Relaxed point defects in SrNb2O4 (Pbcm)

Each is one defect in a periodic cell, named by the atoms that it adds and removes. Nearby atoms may have rearranged, and its site needn't be the most stable one. Unless it was free, the lattice is the bulk crystal's, which may come from another functional.

La in place of one Sr atom (LaNb32O64Sr15, atomic moments summing to 0.7 μB), loosely relaxed in r2SCAN:
112
Lattice="0 0 -11.7578 10.1832 0 -5.8789 0 -12.5366 0" pbc="T T T"
O 10.146 -1.758 -17.607
O 7.71 -10.727 -16.173
Nb 9.385 -9.439 -16.17
O 7.701 -8.118 -16.174
Sr 9.186 -6.22 -16.17
O 5.143 -10.737 -14.678
Nb 6.856 -9.4 -14.704
O 5.049 -4.478 -14.671
O 10.143 -4.466 -14.678
Nb 8.429 -3.129 -14.702
O 10.144 -1.762 -14.73
O 2.605 -10.682 -13.235
O 7.694 -10.68 -13.234
Nb 4.294 -9.364 -13.234
Nb 9.385 -9.368 -13.231
O 2.616 -8.076 -13.23
O 7.713 -8.078 -13.234
Sr 6.104 -6.31 -13.228
O 7.589 -4.415 -13.234
Nb 5.898 -3.099 -13.234
O 7.57 -1.814 -13.23
Sr 4.096 -0.042 -13.244
Sr 9.163 -0.045 -13.188
O 0.053 -10.771 -11.787
O 5.14 -10.74 -11.791
Nb 1.763 -9.402 -11.766
Nb 6.853 -9.4 -11.762
O 5.045 -4.47 -11.789
O 10.138 -4.474 -11.792
Nb 3.34 -3.128 -11.766
Nb 8.427 -3.136 -11.761
O 0.054 -8.065 -11.731
O 5.14 -8.063 -11.734
O 5.05 -1.793 -11.736
O 10.142 -1.798 -11.728
La 1.018 -12.487 -10.281
Sr 6.093 -12.493 -10.291
O 2.615 -10.761 -10.291
O 7.706 -10.725 -10.294
Nb 4.294 -9.439 -10.292
Nb 9.384 -9.436 -10.291
O 2.6 -8.125 -10.294
O 7.695 -8.117 -10.295
Sr 4.077 -6.223 -10.293
Sr 9.183 -6.224 -10.29
O 7.571 -4.46 -10.29
O 2.48 -4.445 -10.294
Nb 0.805 -3.159 -10.292
Nb 5.896 -3.168 -10.292
O 7.587 -1.851 -10.291
O 2.494 -1.815 -10.293
O 0.053 -8.065 -8.851
O 5.139 -8.059 -8.854
O 10.142 -1.796 -8.853
O 0.056 -10.767 -8.801
O 5.139 -10.739 -8.797
Nb 1.764 -9.399 -8.817
Nb 6.852 -9.399 -8.822
O 5.043 -4.472 -8.797
O 10.138 -4.474 -8.79
Nb 3.336 -3.129 -8.82
Nb 8.425 -3.134 -8.821
O 5.046 -1.792 -8.849
O 2.604 -10.676 -7.351
O 7.692 -10.682 -7.356
Nb 4.293 -9.361 -7.353
O 2.615 -8.073 -7.356
O 7.715 -8.072 -7.356
Sr 1.005 -6.307 -7.355
Sr 6.101 -6.309 -7.36
O 2.493 -4.416 -7.358
Nb 0.808 -3.095 -7.352
Nb 5.894 -3.097 -7.354
O 2.483 -1.81 -7.351
O 7.568 -1.808 -7.352
Sr 9.165 -0.044 -7.39
Nb 9.384 -9.367 -7.35
O 7.587 -4.415 -7.346
Sr 4.081 -0.04 -7.348
O 0.051 -10.737 -5.91
O 5.142 -10.736 -5.913
Nb 1.763 -9.395 -5.882
Nb 6.854 -9.397 -5.885
O 0.048 -8.063 -5.858
O 5.144 -8.057 -5.859
O 5.047 -4.477 -5.913
O 10.142 -4.463 -5.907
Nb 3.334 -3.138 -5.886
Nb 8.427 -3.128 -5.881
O 5.046 -1.795 -5.853
Sr 1.019 -12.494 -4.416
Sr 6.1 -12.493 -4.42
O 2.615 -10.717 -4.415
Nb 4.294 -9.432 -4.415
O 2.602 -8.114 -4.415
Sr 4.094 -6.223 -4.414
O 2.48 -4.463 -4.413
O 7.577 -4.457 -4.41
Nb 0.804 -3.174 -4.413
Nb 5.899 -3.173 -4.416
O 2.496 -1.857 -4.413
O 7.586 -1.847 -4.41
O 0.05 -8.061 -2.968
O 5.145 -8.06 -2.971
O 5.048 -1.8 -2.974
O 0.052 -10.738 -2.918
Nb 1.765 -9.397 -2.944
Nb 3.336 -3.14 -2.945
Sr 1.006 -6.307 -1.469
O 2.494 -4.415 -1.467
Nb 0.808 -3.093 -1.475
O 2.488 -1.811 -1.478

La in place of one Sr atom (LaNb64O128Sr31, charge +1), relaxed in r2SCAN:
224
Lattice="-10.1832 0 -11.7578 -10.1832 0 11.7578 -10.1832 12.5366 0" pbc="T T T"
La -9.191 0.056 -10.289
O -12.666 1.806 -10.289
O -12.67 4.407 -10.289
Sr -16.29 6.32 -10.288
O -17.887 8.11 -10.287
O -17.887 10.749 -10.287
O -20.408 10.8 -8.852
O -10.135 1.738 -8.794
Nb -13.521 3.133 -8.82
O -15.227 4.478 -8.849
O -15.33 8.073 -8.792
Nb -17.03 9.424 -8.815
Nb -16.077 3.174 -7.35
O -12.657 4.452 -7.355
Sr -14.268 6.227 -7.351
O -17.879 8.138 -7.359
O -12.681 1.854 -7.349
Nb -10.985 3.159 -7.349
Nb -14.474 9.441 -7.347
Nb -19.566 9.455 -7.346
O -17.886 10.742 -7.345
Sr -21.414 12.49 -7.278
O -15.229 1.797 -5.908
O -10.137 1.789 -5.903
Nb -13.52 3.137 -5.881
Nb -8.426 3.128 -5.879
O -15.228 4.477 -5.852
O -10.137 4.467 -5.86
O -20.411 8.069 -5.912
O -15.325 8.064 -5.909
Nb -22.125 9.401 -5.878
Nb -17.032 9.407 -5.879
O -20.413 10.744 -5.842
O -15.319 10.742 -5.847
Sr -14.271 0.042 -4.414
Sr -9.168 0.042 -4.395
Sr -4.088 0.042 -4.404
O -17.753 1.814 -4.411
O -12.662 1.812 -4.414
O -7.57 1.814 -4.409
Nb -16.075 3.1 -4.411
Nb -10.983 3.099 -4.409
O -17.768 4.413 -4.405
O -12.674 4.415 -4.413
O -7.585 4.413 -4.416
Sr -21.371 6.312 -4.41
Sr -16.281 6.312 -4.409
Sr -11.187 6.312 -4.408
O -22.979 8.08 -4.41
O -17.888 8.082 -4.415
O -12.796 8.08 -4.407
Nb -19.567 9.366 -4.407
Nb -14.475 9.365 -4.408
O -22.966 10.683 -4.412
O -17.874 10.682 -4.407
O -12.783 10.683 -4.405
O -20.32 4.468 -2.96
O -15.231 4.472 -2.965
O -10.137 4.477 -2.969
O -25.503 10.742 -2.97
O -20.413 10.741 -2.965
O -15.322 10.74 -2.965
O -15.227 1.794 -2.915
O -10.137 1.797 -2.912
O -5.046 1.797 -2.911
Nb -18.609 3.128 -2.941
Nb -13.518 3.134 -2.942
Nb -8.427 3.138 -2.94
O -20.413 8.06 -2.912
O -15.321 8.059 -2.911
O -10.228 8.068 -2.905
Nb -22.124 9.402 -2.939
Nb -17.032 9.399 -2.939
Nb -11.942 9.4 -2.939
O -17.766 1.84 -1.471
O -12.676 1.855 -1.471
O -7.585 1.858 -1.47
Nb -21.168 3.159 -1.471
Nb -16.075 3.164 -1.472
Nb -10.985 3.173 -1.47
Nb -5.894 3.174 -1.47
O -17.759 4.444 -1.464
O -12.666 4.456 -1.471
O -7.572 4.461 -1.472
Sr -19.362 6.224 -1.468
Sr -14.269 6.225 -1.467
Sr -9.177 6.232 -1.469
O -22.969 8.123 -1.469
O -17.875 8.117 -1.47
O -12.78 8.126 -1.461
Nb -24.657 9.441 -1.469
Nb -19.567 9.435 -1.468
Nb -14.479 9.436 -1.469
Nb -9.382 9.455 -1.471
O -22.979 10.723 -1.47
O -17.887 10.72 -1.47
O -12.806 10.723 -1.472
Sr -26.44 12.494 -1.488
Sr -21.373 12.494 -1.467
Sr -16.286 12.494 -1.469
O -20.319 1.739 -0.026
O -15.227 1.788 -0.028
O -10.138 1.798 -0.027
O -5.048 1.798 -0.028
Nb -18.61 3.117 -0.005
Nb -13.519 3.134 -0.002
Nb -8.429 3.14 -0.001
Nb -3.338 3.133 0
O -20.316 4.457 0.03
O -15.237 4.467 0.029
O -10.14 4.481 0.026
O -5.043 4.478 0.029
O -25.513 8.073 -0.025
O -20.414 8.058 -0.027
O -15.319 8.059 -0.023
O -10.228 8.084 -0.023
Nb -27.213 9.424 -0.002
Nb -22.123 9.401 0.001
Nb -17.033 9.399 0.001
Nb -11.943 9.418 0
O -20.413 10.74 0.028
O -15.323 10.741 0.028
O -25.502 10.751 0.026
O -10.225 10.8 0.034
Sr -14.257 0.042 1.47
Sr -9.176 0.043 1.47
Sr -4.101 0.045 1.47
O -17.759 1.75 1.469
O -12.663 1.816 1.469
O -7.573 1.819 1.469
Nb -21.171 3.085 1.469
Nb -16.072 3.084 1.469
Nb -10.985 3.103 1.469
Nb -5.895 3.103 1.469
O -17.77 4.392 1.469
O -12.681 4.418 1.469
O -7.586 4.421 1.469
Sr -21.374 6.311 1.47
Sr -16.289 6.305 1.47
Sr -11.191 6.316 1.47
O -22.983 8.08 1.47
O -17.888 8.076 1.47
O -12.785 8.095 1.471
Nb -24.657 9.372 1.471
Nb -19.567 9.364 1.471
Nb -14.476 9.368 1.471
Nb -9.387 9.387 1.47
O -22.964 10.682 1.47
O -17.875 10.679 1.47
O -12.787 10.694 1.47
Nb -18.61 3.117 2.943
Nb -13.519 3.134 2.939
Nb -8.429 3.14 2.939
O -20.316 4.457 2.907
O -15.237 4.467 2.909
O -10.14 4.481 2.912
Nb -22.123 9.4 2.94
Nb -17.033 9.399 2.94
Nb -11.943 9.418 2.941
O -20.413 10.74 2.913
O -15.323 10.741 2.913
O -25.502 10.751 2.914
O -15.228 1.788 2.966
O -10.138 1.798 2.966
O -5.048 1.798 2.966
O -20.415 8.057 2.968
O -15.319 8.059 2.964
O -10.228 8.084 2.964
O -17.766 1.84 4.409
O -12.676 1.855 4.408
O -7.585 1.858 4.408
Nb -16.075 3.164 4.409
Nb -10.985 3.173 4.408
O -17.759 4.444 4.401
O -12.666 4.456 4.408
O -7.572 4.461 4.41
Sr -19.362 6.224 4.407
Sr -14.269 6.225 4.406
Sr -9.177 6.232 4.408
O -22.969 8.122 4.41
O -17.875 8.117 4.411
O -12.78 8.126 4.402
Nb -19.567 9.435 4.409
Nb -14.479 9.436 4.41
O -22.979 10.723 4.411
O -17.887 10.72 4.41
O -12.806 10.723 4.412
Sr -26.44 12.494 4.428
Sr -21.373 12.493 4.407
Sr -16.286 12.494 4.409
O -15.227 1.794 5.854
O -10.137 1.797 5.85
Nb -13.518 3.134 5.88
Nb -8.427 3.138 5.878
O -15.231 4.472 5.902
O -10.137 4.477 5.907
O -20.413 8.06 5.853
O -15.321 8.059 5.852
Nb -22.124 9.401 5.88
Nb -17.032 9.399 5.88
O -20.413 10.741 5.906
O -15.323 10.74 5.906
Sr -9.168 0.042 7.334
Nb -16.075 3.1 7.349
Nb -10.983 3.099 7.347
O -12.674 4.415 7.35
Sr -16.281 6.312 7.349
Nb -19.567 9.366 7.348
Nb -14.475 9.365 7.349
O -17.874 10.682 7.348
O -12.662 1.812 7.352
O -17.888 8.082 7.356
O -10.137 1.789 8.841
Nb -13.52 3.137 8.819
O -15.228 4.477 8.79
Nb -17.032 9.407 8.82
O -20.413 10.744 8.783
O -15.325 8.064 8.85
Sr -21.413 12.49 10.217
O -12.681 1.854 10.287
O -12.657 4.453 10.293
Sr -14.268 6.227 10.29
O -17.879 8.138 10.3
O -17.886 10.742 10.286
